Relaxed crystal structures

LiCdAlF6 (P-31c), relaxed in r2SCAN:
{"group": "P-31c", "cell": {"a": 4.985, "c": 9.43}, "sites": [["Li", "2c", "1/3", "2/3", 0.25], ["Cd", "2b", 0, 0, 0], ["Al", "2d", "2/3", "1/3", 0.25], ["F", "12i", 0.0274, 0.3746, 0.6416]]}

LiZnAlF6 (P-421m), relaxed in r2SCAN:
{"group": "P-42_1m", "cell": {"a": 4.492, "c": 9.128}, "sites": [["Li", "2c", 0, 0.5, 0.7561], ["Zn", "2c", 0, 0.5, 0.081], ["Al", "2c", 0, 0.5, 0.4209], ["F", "4e", 0.3002, 0.8002, 0.0927], ["F", "4e", 0.2943, 0.7943, 0.4366], ["F", "4e", 0.3081, 0.8081, 0.7183]]}

LiZnAlF6 (P2), relaxed in r2SCAN:
{"group": "P2", "cell": {"a": 4.877, "b": 8.445, "c": 4.332, "beta": 90.21}, "sites": [["Zn", "1a", 0, 0, 0], ["Zn", "1b", 0, 0.3352, 0.5], ["Al", "1c", 0.5, 0.5049, 0], ["Al", "1d", 0.5, 0.8306, 0.5], ["Li", "1b", 0, 0.6634, 0.5], ["Li", "1d", 0.5, 0.1677, 0.5], ["F", "2e", 0.3455, 0.9791, 0.2642], ["F", "2e", 0.8256, 0.1662, 0.2572], ["F", "2e", 0.8085, 0.8258, 0.2756], ["F", "2e", 0.8081, 0.509, 0.2362], ["F", "2e", 0.3586, 0.6679, 0.2523], ["F", "2e", 0.3455, 0.3584, 0.2425]]}

LiZnAlF6 (Cmmm), relaxed in r2SCAN:
{"group": "Cmmm", "cell": {"a": 6.588, "b": 6.327, "c": 8.902}, "sites": [["Li", "2a", 0, 0, 0], ["Li", "2c", 0.5, 0, 0.5], ["Zn", "4k", 0, 0, 0.3303], ["Al", "4l", 0, 0.5, 0.1641], ["F", "4g", 0.3219, 0, 0], ["F", "8o", 0.3096, 0, 0.3057], ["F", "4j", 0, 0.2031, 0.5], ["F", "8n", 0, 0.2153, 0.158]]}
